Computed properties of CsK2Ag3F6 (C2/m)

This crystal was derived from RbAgF2 (R-3m; itself a constructed crystal) by replacing Rb by K, then replacing 33.3% of the K by Cs in an ordered pattern.

HSE06: hybrid DFT (our DFT code), gave the structure
r2SCAN: meta-GGA DFT (our DFT code), relaxed for itself
r2SCAN+SOC: meta-GGA DFT (our DFT code), relaxed for itself
PET-MAD-S 1.6+D3(BJ): machine-learned potential, relaxed for itself

Computing times, on virtual CPUs of a shared AMD EPYC server
Method | k-points | One run
HSE06 (our DFT code) | 4×4×3 | 78 s on 2 CPUs
r2SCAN (our DFT code) | 5×5×4 | 90 s on 1 CPU
r2SCAN+SOC (our DFT code) | 5×5×4 | 1.9 min on 2 CPUs
B3LYP (our DFT code) | 3×3×2 | 87 s on 1 CPU
PET-MAD-S 1.6+D3(BJ) | n/a | under 1 s on 1 CPU
One run is the wall time to compute the 12-atom cell from scratch, at fixed geometry with those k-points, plus any analysis of its bands, orbitals and charges, which differs between methods. Semilocal runs correct the energies, forces and stresses of HSE06 (our DFT code) and B3LYP (our DFT code) for a coarse k-mesh, and a single run's time leaves them out.

Monoclinic, C2/m (No. 12), with a = 7.104 Å, b = 12.292 Å, c = 7.312 Å, β = 108.7°
F 8j (0.386, 0.3143, 0.206), 4i (0.432, 0, 0.207)
Cs 2a (0, 0, 0)
K 4g (0, 0.3344, 0)
Ag 4h (0, 0.1905, 1/2), 2d (0, 1/2, 1/2)

Cs has 6 F at 2.95 to 2.98 Å; K has 6 F at 2.65 to 2.68 Å.

At 0 K, HSE06 finds no imaginary vibration at the zone centre, though PBEsol in our DFT code finds it unstable, with imaginary vibration at the zone centre (down to 28i cm⁻¹).

Property | HSE06 | r2SCAN | r2SCAN+SOC | PET-MAD-S 1.6+D3(BJ)
Band gap (eV) | 4.18 | 2.87 | 2.84 | n/a
Formation energy (eV/atom) | −1.920 | −1.975 | −1.974 | −1.999
Volume per atom (Å³) | 25.19 | 23.17 | 23.16 | 22.57
Harmonic-mean electron mass (m_e) | n/a | 1.028 | 1.031 | n/a

Local-orbital PBEsol+D3 in the program SIESTA has no result, as its relaxation didn't settle in 14 steps.